Relaxed crystal structures

CaCu2V2O8 (P-1), relaxed in r2SCAN+U:
{"group": "P-1", "cell": {"a": 5.477, "b": 11.117, "c": 6.372, "alpha": 69.46, "beta": 87.48, "gamma": 66.42}, "sites": [["Ca", "2i", 0.044, 0.2541, 0.8586], ["Cu", "2i", 0.2894, 0.3577, 0.3159], ["Cu", "2i", 0.2951, 0.8713, 0.3059], ["V", "2i", 0.3487, 0.4431, 0.7649], ["V", "2i", 0.3523, 0.935, 0.7776], ["O", "2i", 0.8966, 0.4012, 0.3814], ["O", "2i", 0.8938, 0.9014, 0.3383], ["O", "2i", 0.3559, 0.5433, 0.2075], ["O", "2i", 0.354, 0.0566, 0.1657], ["O", "2i", 0.2359, 0.3697, 0.0134], ["O", "2i", 0.2452, 0.8545, 0.0253], ["O", "2i", 0.3696, 0.3241, 0.6284], ["O", "2i", 0.3947, 0.8376, 0.6071]]}

Cu2MgV2O8 (P-1), relaxed in r2SCAN+U:
{"group": "P-1", "cell": {"a": 4.997, "b": 7.295, "c": 5.603, "alpha": 94.6, "beta": 116.39, "gamma": 58.97}, "sites": [["Cu", "2i", 0.1902, 0.7802, 0.2344], ["Mg", "1g", 0, 0.5, 0.5], ["V", "2i", 0.4695, 0.2851, 0.1699], ["O", "2i", 0.1198, 0.3334, 0.8534], ["O", "2i", 0.1594, 0.9213, 0.8318], ["O", "2i", 0.415, 0.2242, 0.4258], ["O", "2i", 0.4416, 0.5086, 0.7409]]}
